Relaxed structures from a DFT study of acetylacetone (enol) adsorbed on TiN(111), with a full layer of O in the places of the next N

They can include metastable forms and reference structures, such as a clean host or a free molecule. Learned potentials proposed many of the starting structures, and made any amorphous part.

A slab (C5H8N36O26Ti48), relaxed in r2SCAN+rVV10 with the first 48 atoms held:
123
Lattice="10.3475 0 0 -5.1737 8.9612 0 0 0 30" pbc="T T F"
O 1.725 0 5
O 6.898 0 5
O -0.862 1.494 5
O 4.311 1.494 5
O 1.725 2.987 5
O 6.898 2.987 5
O -0.862 4.481 5
O 4.311 4.481 5
O -3.449 5.974 5
O 1.725 5.974 5
O -0.862 7.468 5
O 4.311 7.468 5
Ti 3.449 0 5.95
Ti 8.623 0 5.95
Ti 0.862 1.494 5.95
Ti 6.036 1.494 5.95
Ti -1.725 2.987 5.95
Ti 3.449 2.987 5.95
Ti 0.862 4.481 5.95
Ti 6.036 4.481 5.95
Ti -1.725 5.974 5.95
Ti 3.449 5.974 5.95
Ti -4.311 7.468 5.95
Ti 0.862 7.468 5.95
N 0 0 7.17
N 5.174 0 7.17
N 2.587 1.494 7.17
N 7.761 1.494 7.17
N 0 2.987 7.17
N 5.174 2.987 7.17
N -2.587 4.481 7.17
N 2.587 4.481 7.17
N 0 5.974 7.17
N 5.174 5.974 7.17
N -2.587 7.468 7.17
N 2.587 7.468 7.17
Ti 1.725 0 8.389
Ti 6.898 0 8.389
Ti -0.862 1.494 8.389
Ti 4.311 1.494 8.389
Ti 1.725 2.987 8.389
Ti 6.898 2.987 8.389
Ti -0.862 4.481 8.389
Ti 4.311 4.481 8.389
Ti -3.449 5.974 8.389
Ti 1.725 5.974 8.389
Ti -0.862 7.468 8.389
Ti 4.311 7.468 8.389
N 8.629 0.002 9.614
N 0.864 1.488 9.618
N 6.038 1.495 9.617
N -1.713 2.974 9.595
N 3.456 3 9.595
N 0.864 4.482 9.618
N 6.034 4.487 9.611
N -1.727 5.98 9.614
N 3.452 5.98 9.615
N -4.311 7.471 9.607
N 0.847 7.47 9.597
N -1.73 8.957 9.615
Ti 2.617 1.532 10.792
Ti 7.782 1.497 10.839
Ti -0.005 2.969 10.832
Ti 5.164 3.01 10.83
Ti 7.779 4.442 10.777
Ti 2.611 4.484 10.826
Ti -0.009 5.993 10.831
Ti 2.543 7.479 10.786
Ti -0.013 8.951 10.833
Ti 5.201 6.021 10.874
Ti -2.637 7.471 10.874
Ti -5.147 8.922 10.881
N 1.751 0.047 12.024
N -3.415 5.934 12.005
N 4.255 7.474 12.013
N -0.859 1.493 12.063
N 4.311 1.511 12.064
N 1.733 2.992 12.064
N 6.908 2.985 12.052
N -0.858 4.474 12.057
N 4.309 4.48 12.056
N 1.714 5.98 12.059
N -0.857 7.47 12.059
N 1.719 8.953 12.065
Ti 3.417 0.011 13.211
Ti 0.884 1.46 13.227
Ti 6.067 4.52 13.179
Ti -1.759 5.972 13.204
Ti 3.47 6.015 13.201
Ti 3.472 8.941 13.229
Ti 6.043 1.494 13.292
Ti -1.715 2.999 13.332
Ti 3.454 2.981 13.358
Ti 0.872 4.489 13.351
Ti 0.875 7.488 13.371
O 7.757 1.508 14.236
O -0.002 3 14.235
O 2.585 4.476 14.232
O 7.757 4.476 14.245
O 0.006 5.973 14.231
O 2.586 7.464 14.245
O 0.002 8.959 14.241
O 2.593 1.495 14.252
O 5.183 3.001 14.299
O 5.166 5.982 14.306
O 10.339 0.008 14.405
O -2.577 7.464 14.354
Ti 6.044 7.451 14.894
H 5.507 3.72 15.879
H 7.437 2.416 16.13
O 5.776 4.458 16.497
O -4.025 7.175 16.762
H -1.5 8.152 16.826
C 6.953 4.285 17.025
C 7.493 2.909 17.106
C -2.955 6.726 17.338
H 8.525 2.895 17.448
C -2.683 5.373 17.531
C -1.958 7.757 17.742
H 6.872 2.326 17.793
H -1.743 5.14 18.009
H -2.464 8.589 18.232
H -1.174 7.355 18.379

A slab (C5H8N36O26Ti48), relaxed in r2SCAN+rVV10 with the first 48 atoms held:
123
Lattice="10.3475 0 0 -5.1737 8.9612 0 0 0 30" pbc="T T F"
O 1.725 0 5
O 6.898 0 5
O -0.862 1.494 5
O 4.311 1.494 5
O 1.725 2.987 5
O 6.898 2.987 5
O -0.862 4.481 5
O 4.311 4.481 5
O -3.449 5.974 5
O 1.725 5.974 5
O -0.862 7.468 5
O 4.311 7.468 5
Ti 3.449 0 5.95
Ti 8.623 0 5.95
Ti 0.862 1.494 5.95
Ti 6.036 1.494 5.95
Ti -1.725 2.987 5.95
Ti 3.449 2.987 5.95
Ti 0.862 4.481 5.95
Ti 6.036 4.481 5.95
Ti -1.725 5.974 5.95
Ti 3.449 5.974 5.95
Ti -4.311 7.468 5.95
Ti 0.862 7.468 5.95
N 0 0 7.17
N 5.174 0 7.17
N 2.587 1.494 7.17
N 7.761 1.494 7.17
N 0 2.987 7.17
N 5.174 2.987 7.17
N -2.587 4.481 7.17
N 2.587 4.481 7.17
N 0 5.974 7.17
N 5.174 5.974 7.17
N -2.587 7.468 7.17
N 2.587 7.468 7.17
Ti 1.725 0 8.389
Ti 6.898 0 8.389
Ti -0.862 1.494 8.389
Ti 4.311 1.494 8.389
Ti 1.725 2.987 8.389
Ti 6.898 2.987 8.389
Ti -0.862 4.481 8.389
Ti 4.311 4.481 8.389
Ti -3.449 5.974 8.389
Ti 1.725 5.974 8.389
Ti -0.862 7.468 8.389
Ti 4.311 7.468 8.389
N 8.629 0.001 9.616
N 0.86 1.487 9.616
N 6.038 1.493 9.617
N -1.713 2.974 9.597
N 3.455 2.999 9.594
N 0.862 4.482 9.617
N 6.039 4.486 9.612
N -1.725 5.981 9.614
N 3.454 5.978 9.612
N -4.311 7.471 9.607
N 0.845 7.472 9.597
N -1.731 8.959 9.617
Ti 2.604 1.537 10.791
Ti 7.783 1.496 10.834
Ti -0.001 2.969 10.842
Ti 5.164 3.009 10.82
Ti -2.556 4.447 10.781
Ti 2.61 4.485 10.823
Ti -0.006 5.995 10.839
Ti 2.544 7.469 10.782
Ti -0.017 8.949 10.835
Ti 5.202 6.02 10.871
Ti -2.635 7.472 10.875
Ti -5.147 8.921 10.882
N 1.749 0.047 12.027
N 4.311 4.482 12.045
N -3.413 5.926 12.004
N 4.258 7.479 12.009
N -0.863 1.497 12.068
N 4.314 1.5 12.057
N 1.731 2.995 12.063
N 6.91 2.98 12.055
N -0.866 4.472 12.065
N 1.714 5.983 12.058
N -0.86 7.471 12.065
N 1.718 8.957 12.065
Ti 3.403 0.004 13.222
Ti 0.884 1.463 13.233
Ti 6.063 4.51 13.19
Ti -1.758 5.979 13.214
Ti 3.465 6.02 13.174
Ti 3.474 8.936 13.225
Ti 6.037 1.509 13.337
Ti 3.444 2.978 13.307
Ti 0.861 4.489 13.31
Ti -1.714 3.005 13.372
Ti 0.87 7.48 13.377
O 5.181 0.008 14.237
O 7.749 1.504 14.232
O -0.002 2.996 14.24
O 5.17 2.994 14.231
O 7.753 4.483 14.249
O 0.008 5.98 14.24
O 2.588 7.458 14.242
O 2.59 1.501 14.255
O 2.597 4.485 14.292
O 5.189 5.976 14.274
O 10.333 0.014 14.407
O -2.589 7.461 14.377
Ti 6.018 7.451 14.903
H 3.097 4.937 15.817
H 3.266 2.813 16.317
O 3.748 5.324 16.483
H -1.803 6.104 16.801
O 6.01 7.01 16.76
H 4.846 2.295 16.94
C 4.534 4.414 16.973
C 4.038 3.014 17.059
C 6.502 5.937 17.299
C 5.799 4.744 17.461
C -2.414 6.022 17.707
H 6.352 3.929 17.905
H 3.593 2.876 18.052
H -2.088 5.153 18.273
H -2.251 6.935 18.283

A slab (C5H8N36O26Ti48), relaxed in r2SCAN+rVV10 with the first 48 atoms held:
123
Lattice="10.3475 0 0 -5.1737 8.9612 0 0 0 30" pbc="T T F"
O 1.725 0 5
O 6.898 0 5
O -0.862 1.494 5
O 4.311 1.494 5
O 1.725 2.987 5
O 6.898 2.987 5
O -0.862 4.481 5
O 4.311 4.481 5
O -3.449 5.974 5
O 1.725 5.974 5
O -0.862 7.468 5
O 4.311 7.468 5
Ti 3.449 0 5.95
Ti 8.623 0 5.95
Ti 0.862 1.494 5.95
Ti 6.036 1.494 5.95
Ti -1.725 2.987 5.95
Ti 3.449 2.987 5.95
Ti 0.862 4.481 5.95
Ti 6.036 4.481 5.95
Ti -1.725 5.974 5.95
Ti 3.449 5.974 5.95
Ti -4.311 7.468 5.95
Ti 0.862 7.468 5.95
N 0 0 7.17
N 5.174 0 7.17
N 2.587 1.494 7.17
N 7.761 1.494 7.17
N 0 2.987 7.17
N 5.174 2.987 7.17
N -2.587 4.481 7.17
N 2.587 4.481 7.17
N 0 5.974 7.17
N 5.174 5.974 7.17
N -2.587 7.468 7.17
N 2.587 7.468 7.17
Ti 1.725 0 8.389
Ti 6.898 0 8.389
Ti -0.862 1.494 8.389
Ti 4.311 1.494 8.389
Ti 1.725 2.987 8.389
Ti 6.898 2.987 8.389
Ti -0.862 4.481 8.389
Ti 4.311 4.481 8.389
Ti -3.449 5.974 8.389
Ti 1.725 5.974 8.389
Ti -0.862 7.468 8.389
Ti 4.311 7.468 8.389
N 8.629 0.001 9.615
N 0.861 1.487 9.616
N 6.039 1.496 9.617
N -1.717 2.975 9.595
N 3.457 3.001 9.595
N 0.864 4.482 9.617
N 6.034 4.488 9.614
N -1.727 5.98 9.613
N 3.455 5.977 9.616
N -4.313 7.47 9.607
N 0.85 7.468 9.595
N -1.73 8.958 9.615
Ti 2.607 1.534 10.781
Ti 7.784 1.495 10.836
Ti -0.01 2.97 10.827
Ti 5.163 3.009 10.831
Ti -2.566 4.446 10.782
Ti 2.612 4.484 10.829
Ti -0.008 5.994 10.833
Ti 2.547 7.47 10.788
Ti -0.009 8.945 10.82
Ti 5.201 6.021 10.883
Ti -2.638 7.471 10.87
Ti -5.148 8.922 10.883
N 1.748 0.048 12.018
N -3.424 5.932 12.016
N 4.263 7.472 12.027
N -0.862 1.497 12.061
N 4.311 1.509 12.052
N 1.736 2.992 12.059
N 6.905 2.985 12.056
N -0.858 4.473 12.054
N 4.309 4.48 12.062
N 1.717 5.983 12.06
N -0.853 7.47 12.051
N 1.717 8.958 12.063
Ti 3.419 0.017 13.186
Ti 0.883 1.473 13.217
Ti 6.063 4.513 13.209
Ti -1.757 5.974 13.195
Ti 3.463 6.014 13.21
Ti 3.472 8.939 13.222
Ti 6.05 1.502 13.327
Ti -1.715 3.002 13.331
Ti 0.86 4.496 13.327
Ti 3.451 2.995 13.378
Ti 0.875 7.485 13.366
O 5.175 0.001 14.232
O 2.594 1.493 14.248
O 7.752 1.508 14.238
O -0.003 3.001 14.236
O 5.167 2.974 14.233
O -2.582 4.484 14.248
O 2.578 4.468 14.235
O 0.004 5.978 14.235
O 2.582 7.467 14.25
O -2.577 7.477 14.32
O -0.017 0.032 14.406
O 5.159 5.958 14.382
Ti -4.307 7.472 14.837
H 3.038 0.144 16.424
H 7.899 2.658 16.457
O -3.928 7.206 16.744
H -0.913 3.496 16.798
O 6.381 4.569 16.949
H 5.997 5.472 16.891
C -2.644 7.132 17.048
C -1.951 3.382 17.104
C -2.667 4.673 17.052
C -2.016 5.903 17.175
C -1.927 8.416 17.247
H -0.946 5.889 17.317
H -0.852 8.272 17.327
H 8.365 2.995 18.128
H -2.302 8.887 18.162

A slab (C5H8N36O26Ti48), relaxed in r2SCAN+rVV10 with the first 48 atoms held:
123
Lattice="10.3475 0 0 -5.1737 8.9612 0 0 0 30" pbc="T T F"
O 1.725 0 5
O 6.898 0 5
O -0.862 1.494 5
O 4.311 1.494 5
O 1.725 2.987 5
O 6.898 2.987 5
O -0.862 4.481 5
O 4.311 4.481 5
O -3.449 5.974 5
O 1.725 5.974 5
O -0.862 7.468 5
O 4.311 7.468 5
Ti 3.449 0 5.95
Ti 8.623 0 5.95
Ti 0.862 1.494 5.95
Ti 6.036 1.494 5.95
Ti -1.725 2.987 5.95
Ti 3.449 2.987 5.95
Ti 0.862 4.481 5.95
Ti 6.036 4.481 5.95
Ti -1.725 5.974 5.95
Ti 3.449 5.974 5.95
Ti -4.311 7.468 5.95
Ti 0.862 7.468 5.95
N 0 0 7.17
N 5.174 0 7.17
N 2.587 1.494 7.17
N 7.761 1.494 7.17
N 0 2.987 7.17
N 5.174 2.987 7.17
N -2.587 4.481 7.17
N 2.587 4.481 7.17
N 0 5.974 7.17
N 5.174 5.974 7.17
N -2.587 7.468 7.17
N 2.587 7.468 7.17
Ti 1.725 0 8.389
Ti 6.898 0 8.389
Ti -0.862 1.494 8.389
Ti 4.311 1.494 8.389
Ti 1.725 2.987 8.389
Ti 6.898 2.987 8.389
Ti -0.862 4.481 8.389
Ti 4.311 4.481 8.389
Ti -3.449 5.974 8.389
Ti 1.725 5.974 8.389
Ti -0.862 7.468 8.389
Ti 4.311 7.468 8.389
N 8.63 0.001 9.616
N 0.861 1.487 9.617
N 6.039 1.495 9.617
N -1.716 2.974 9.596
N 3.456 3 9.595
N 0.862 4.482 9.617
N 6.035 4.488 9.613
N -1.727 5.981 9.613
N 3.454 5.978 9.614
N -4.311 7.471 9.607
N 0.849 7.47 9.596
N -1.73 8.958 9.616
Ti 2.607 1.531 10.783
Ti 7.784 1.495 10.838
Ti -0.009 2.968 10.832
Ti 5.165 3.01 10.824
Ti -2.564 4.446 10.779
Ti 2.61 4.485 10.823
Ti -0.009 5.995 10.833
Ti 2.546 7.472 10.784
Ti -0.013 8.947 10.827
Ti 5.201 6.021 10.877
Ti -2.636 7.473 10.874
Ti -5.147 8.922 10.881
N 1.749 0.044 12.027
N -3.42 5.933 12.011
N 4.26 7.474 12.019
N -0.863 1.499 12.065
N 4.313 1.505 12.054
N 1.732 2.991 12.056
N 6.91 2.984 12.057
N -0.861 4.471 12.059
N 4.31 4.481 12.051
N 1.714 5.982 12.058
N -0.855 7.472 12.057
N 1.719 8.958 12.065
Ti 3.415 0.012 13.21
Ti 0.886 1.466 13.222
Ti 6.063 4.512 13.197
Ti -1.759 5.978 13.198
Ti 3.464 6.013 13.198
Ti 3.476 8.937 13.222
Ti 6.048 1.505 13.332
Ti 3.453 2.988 13.34
Ti 0.867 4.498 13.333
Ti -1.716 3.006 13.364
Ti 0.877 7.485 13.368
O 5.182 0.005 14.233
O 2.594 1.503 14.248
O 7.753 1.507 14.235
O 0 3.002 14.235
O 5.167 2.983 14.237
O -2.591 4.487 14.25
O 2.584 4.468 14.23
O 0.005 5.977 14.233
O 2.589 7.464 14.247
O 5.167 5.969 14.321
O -0.012 0.023 14.413
O -2.559 7.467 14.367
Ti -4.303 7.464 14.851
H 2.965 3.354 16.442
H -1.737 6.359 16.391
O 6.059 6.991 16.75
H 4.402 2.482 17.033
O 3.765 5.681 17.042
C 6.648 5.841 17.044
H 4.356 6.461 16.97
C 4.517 4.607 17.117
C 3.759 3.342 17.192
C 5.907 4.673 17.172
C -2.228 5.868 17.234
H 6.446 3.744 17.295
H -1.822 4.866 17.351
H -2.001 6.463 18.125
H 3.275 3.265 18.172

A slab (C5H8N36O26Ti48), relaxed in r2SCAN+rVV10 with the first 48 atoms held:
123
Lattice="10.3475 0 0 -5.1737 8.9612 0 0 0 30" pbc="T T F"
O 1.725 0 5
O 6.898 0 5
O -0.862 1.494 5
O 4.311 1.494 5
O 1.725 2.987 5
O 6.898 2.987 5
O -0.862 4.481 5
O 4.311 4.481 5
O -3.449 5.974 5
O 1.725 5.974 5
O -0.862 7.468 5
O 4.311 7.468 5
Ti 3.449 0 5.95
Ti 8.623 0 5.95
Ti 0.862 1.494 5.95
Ti 6.036 1.494 5.95
Ti -1.725 2.987 5.95
Ti 3.449 2.987 5.95
Ti 0.862 4.481 5.95
Ti 6.036 4.481 5.95
Ti -1.725 5.974 5.95
Ti 3.449 5.974 5.95
Ti -4.311 7.468 5.95
Ti 0.862 7.468 5.95
N 0 0 7.17
N 5.174 0 7.17
N 2.587 1.494 7.17
N 7.761 1.494 7.17
N 0 2.987 7.17
N 5.174 2.987 7.17
N -2.587 4.481 7.17
N 2.587 4.481 7.17
N 0 5.974 7.17
N 5.174 5.974 7.17
N -2.587 7.468 7.17
N 2.587 7.468 7.17
Ti 1.725 0 8.389
Ti 6.898 0 8.389
Ti -0.862 1.494 8.389
Ti 4.311 1.494 8.389
Ti 1.725 2.987 8.389
Ti 6.898 2.987 8.389
Ti -0.862 4.481 8.389
Ti 4.311 4.481 8.389
Ti -3.449 5.974 8.389
Ti 1.725 5.974 8.389
Ti -0.862 7.468 8.389
Ti 4.311 7.468 8.389
N 3.45 0.002 9.611
N 8.623 0.002 9.609
N 0.863 1.495 9.61
N 6.036 1.495 9.61
N -1.725 2.989 9.608
N 3.45 2.988 9.611
N 0.863 4.481 9.61
N 6.037 4.482 9.609
N -1.724 5.975 9.607
N 3.45 5.976 9.608
N -4.311 7.47 9.608
N 0.864 7.469 9.608
Ti 0.001 0.003 10.819
Ti 5.178 0.001 10.818
Ti 2.586 1.497 10.822
Ti 7.761 1.497 10.819
Ti -0.001 2.988 10.817
Ti 5.176 2.989 10.82
Ti -2.584 4.484 10.823
Ti 2.59 4.484 10.818
Ti 0 5.978 10.819
Ti 5.174 5.978 10.817
Ti -2.585 7.468 10.817
Ti 2.588 7.469 10.823
N 1.726 0.005 12.058
N 6.898 0.003 12.059
N -0.857 1.496 12.059
N 4.311 1.497 12.062
N 1.729 2.986 12.061
N 6.899 2.989 12.058
N -0.862 4.483 12.055
N 4.311 4.479 12.063
N -3.447 5.974 12.056
N 1.726 5.979 12.056
N -0.861 7.471 12.06
N 4.311 7.469 12.055
Ti 3.461 0.002 13.309
Ti 8.627 0.01 13.292
Ti 0.86 1.504 13.324
Ti 6.049 1.503 13.302
Ti -1.722 2.999 13.295
Ti 3.46 3.006 13.338
Ti 0.864 4.495 13.278
Ti 6.046 4.496 13.299
Ti -1.716 5.984 13.302
Ti 3.46 5.989 13.302
Ti -4.308 7.476 13.28
Ti 0.87 7.476 13.304
O 5.176 0.003 14.227
O 2.588 1.493 14.212
O 7.764 1.495 14.231
O -0.001 2.991 14.227
O 5.176 2.986 14.227
O -2.584 4.483 14.233
O 2.584 4.486 14.222
O 0 5.975 14.23
O 5.175 5.977 14.23
O -2.589 7.466 14.223
O 2.588 7.467 14.233
O 5.174 8.958 14.227
H -3.74 7.294 16.481
H 1.634 4.882 16.676
H 0.054 4.043 16.76
O 3.017 0.304 16.944
H 3.304 1.293 16.88
O 3.034 2.778 16.878
C 1.787 2.78 17.016
C 1.709 0.354 17.067
C 1.046 1.56 17.082
H 5.136 8.08 17.113
H -0.03 1.578 17.179
C 1.067 4.089 17.161
C -4.132 7.997 17.217
H 0.993 4.328 18.226
H -3.899 7.587 18.204

A slab (C5H8N36O26Ti48), relaxed in r2SCAN+rVV10 with the first 48 atoms held:
123
Lattice="10.3475 0 0 -5.1737 8.9612 0 0 0 30" pbc="T T F"
O 1.725 0 5
O 6.898 0 5
O -0.862 1.494 5
O 4.311 1.494 5
O 1.725 2.987 5
O 6.898 2.987 5
O -0.862 4.481 5
O 4.311 4.481 5
O -3.449 5.974 5
O 1.725 5.974 5
O -0.862 7.468 5
O 4.311 7.468 5
Ti 3.449 0 5.95
Ti 8.623 0 5.95
Ti 0.862 1.494 5.95
Ti 6.036 1.494 5.95
Ti -1.725 2.987 5.95
Ti 3.449 2.987 5.95
Ti 0.862 4.481 5.95
Ti 6.036 4.481 5.95
Ti -1.725 5.974 5.95
Ti 3.449 5.974 5.95
Ti -4.311 7.468 5.95
Ti 0.862 7.468 5.95
N 0 0 7.17
N 5.174 0 7.17
N 2.587 1.494 7.17
N 7.761 1.494 7.17
N 0 2.987 7.17
N 5.174 2.987 7.17
N -2.587 4.481 7.17
N 2.587 4.481 7.17
N 0 5.974 7.17
N 5.174 5.974 7.17
N -2.587 7.468 7.17
N 2.587 7.468 7.17
Ti 1.725 0 8.389
Ti 6.898 0 8.389
Ti -0.862 1.494 8.389
Ti 4.311 1.494 8.389
Ti 1.725 2.987 8.389
Ti 6.898 2.987 8.389
Ti -0.862 4.481 8.389
Ti 4.311 4.481 8.389
Ti -3.449 5.974 8.389
Ti 1.725 5.974 8.389
Ti -0.862 7.468 8.389
Ti 4.311 7.468 8.389
N 8.628 0 9.614
N 0.861 1.489 9.615
N 6.037 1.494 9.618
N -1.717 2.974 9.6
N 3.46 3.004 9.598
N 0.866 4.482 9.618
N 6.037 4.488 9.615
N -1.73 5.979 9.615
N 3.456 5.979 9.614
N -4.314 7.474 9.607
N 0.848 7.467 9.599
N -1.732 8.959 9.615
Ti 2.609 1.535 10.77
Ti 7.779 1.489 10.838
Ti -0.006 2.975 10.838
Ti 5.176 3.016 10.841
Ti -2.562 4.443 10.785
Ti 2.62 4.494 10.835
Ti -0.021 5.986 10.835
Ti 2.545 7.467 10.775
Ti -0.019 8.944 10.823
Ti 5.207 6.018 10.881
Ti -2.64 7.468 10.871
Ti -5.152 8.934 10.889
N 1.765 0.058 12.005
N -3.42 5.929 12.011
N -0.852 7.479 12.046
N 4.241 7.463 12.005
N -0.852 1.477 12.063
N 4.315 1.51 12.054
N 1.735 2.986 12.063
N 6.908 2.988 12.069
N -0.863 4.473 12.069
N 4.3 4.485 12.056
N 1.715 5.982 12.063
N 1.72 8.956 12.064
Ti 3.413 0.014 13.206
Ti 0.879 1.428 13.249
Ti 5.998 4.542 13.188
Ti -1.74 6.028 13.171
Ti 3.498 6.013 13.238
Ti 3.512 8.921 13.25
Ti -1.668 2.91 13.276
Ti 0.856 4.491 13.344
Ti 6.054 1.509 13.35
Ti 3.439 2.988 13.36
Ti 0.893 7.486 13.358
O 5.182 0.005 14.22
O 2.596 1.492 14.249
O 7.752 1.481 14.236
O 0.014 2.993 14.24
O 5.171 2.981 14.229
O 2.575 4.474 14.229
O -0.001 5.977 14.235
O 2.589 7.462 14.25
O 7.755 4.483 14.34
O -2.578 7.5 14.331
O 5.202 8.881 14.312
O 5.167 5.994 14.373
Ti -4.225 7.423 15.082
H 7.564 4.727 15.273
O -3.341 5.983 16.369
H -0.781 5.087 16.728
O -4.201 8.443 16.758
C -2.458 6.246 17.258
H -2.002 4.198 17.637
C -1.485 5.156 17.566
C -3.277 8.514 17.648
H 2.179 1.639 17.695
C -2.374 7.486 17.899
C 1.946 0.838 18.403
H -0.92 5.347 18.476
H -1.611 7.633 18.648
H 0.957 1.054 18.812
H 2.687 0.825 19.198

A slab (C5H8N36O26Ti48), relaxed in rev-vdW-DF2 with the first 48 atoms held:
123
Lattice="10.362 0 0 -5.181 8.9737 0 0 0 30.042" pbc="T T F"
O 1.727 0 5.007
O 6.908 0 5.007
O -0.863 1.496 5.007
O 4.317 1.496 5.007
O 1.727 2.991 5.007
O 6.908 2.991 5.007
O -0.863 4.487 5.007
O 4.317 4.487 5.007
O -3.454 5.982 5.007
O 1.727 5.982 5.007
O -0.863 7.479 5.007
O 4.317 7.479 5.007
Ti 3.454 0 5.958
Ti 8.635 0 5.958
Ti 0.863 1.496 5.958
Ti 6.045 1.496 5.958
Ti -1.727 2.991 5.958
Ti 3.454 2.991 5.958
Ti 0.863 4.487 5.958
Ti 6.045 4.487 5.958
Ti -1.727 5.982 5.958
Ti 3.454 5.982 5.958
Ti -4.317 7.479 5.958
Ti 0.863 7.479 5.958
N 0 0 7.18
N 5.181 0 7.18
N 2.591 1.496 7.18
N 7.772 1.496 7.18
N 0 2.991 7.18
N 5.181 2.991 7.18
N -2.591 4.487 7.18
N 2.591 4.487 7.18
N 0 5.982 7.18
N 5.181 5.982 7.18
N -2.591 7.479 7.18
N 2.591 7.479 7.18
Ti 1.727 0 8.401
Ti 6.908 0 8.401
Ti -0.863 1.496 8.401
Ti 4.317 1.496 8.401
Ti 1.727 2.991 8.401
Ti 6.908 2.991 8.401
Ti -0.863 4.487 8.401
Ti 4.317 4.487 8.401
Ti -3.454 5.982 8.401
Ti 1.727 5.982 8.401
Ti -0.863 7.479 8.401
Ti 4.317 7.479 8.401
N 8.642 0.003 9.627
N 0.865 1.49 9.631
N 6.046 1.497 9.629
N -1.715 2.978 9.608
N 3.461 3.004 9.609
N 0.864 4.488 9.63
N 6.042 4.493 9.624
N -1.73 5.989 9.626
N 3.456 5.988 9.628
N -4.317 7.482 9.62
N 0.848 7.481 9.61
N -1.732 8.97 9.628
Ti 2.619 1.533 10.809
Ti -0.004 2.975 10.848
Ti 5.172 3.012 10.845
Ti 2.612 4.49 10.84
Ti 7.79 4.451 10.793
Ti -0.008 6.001 10.846
Ti 2.548 7.49 10.803
Ti -0.012 8.966 10.85
Ti 7.79 1.499 10.853
Ti 5.205 6.027 10.883
Ti -2.637 7.481 10.886
Ti -5.157 8.938 10.892
N 1.75 0.043 12.042
N -3.423 5.946 12.022
N 4.264 7.485 12.03
N -0.861 1.495 12.079
N 4.316 1.511 12.078
N 1.732 2.996 12.079
N 6.917 2.989 12.066
N -0.859 4.482 12.072
N 4.314 4.487 12.068
N 1.717 5.988 12.074
N -0.859 7.48 12.075
N 1.723 8.966 12.08
Ti 3.421 0.012 13.232
Ti 0.885 1.461 13.248
Ti 6.078 4.525 13.194
Ti -1.761 5.978 13.224
Ti 3.472 6.024 13.218
Ti 3.474 8.953 13.249
Ti 6.05 1.495 13.31
Ti -1.72 3.002 13.348
Ti 3.454 2.985 13.363
Ti 0.873 4.493 13.371
Ti 0.872 7.497 13.385
O 2.595 1.496 14.277
O 7.767 1.512 14.266
O -0.003 3.003 14.261
O 5.185 3.006 14.327
O 2.591 4.485 14.257
O 7.765 4.484 14.269
O 0.004 5.981 14.258
O 5.177 5.993 14.321
O 2.591 7.474 14.27
O 0.001 8.972 14.268
O 10.354 0.006 14.434
O -2.585 7.473 14.384
Ti 6.051 7.456 14.945
H 5.414 3.683 15.846
H 7.489 2.402 16.2
O 5.665 4.412 16.516
O -4.072 7.135 16.817
C 6.801 4.201 17.125
H -1.537 8.054 17.09
C 7.312 2.808 17.213
C -3.064 6.641 17.478
H 6.549 2.162 17.678
C -2.854 5.274 17.687
H 8.246 2.748 17.782
C -2.065 7.642 17.969
H -1.958 5.009 18.246
H -2.584 8.479 18.456
H -1.327 7.203 18.65
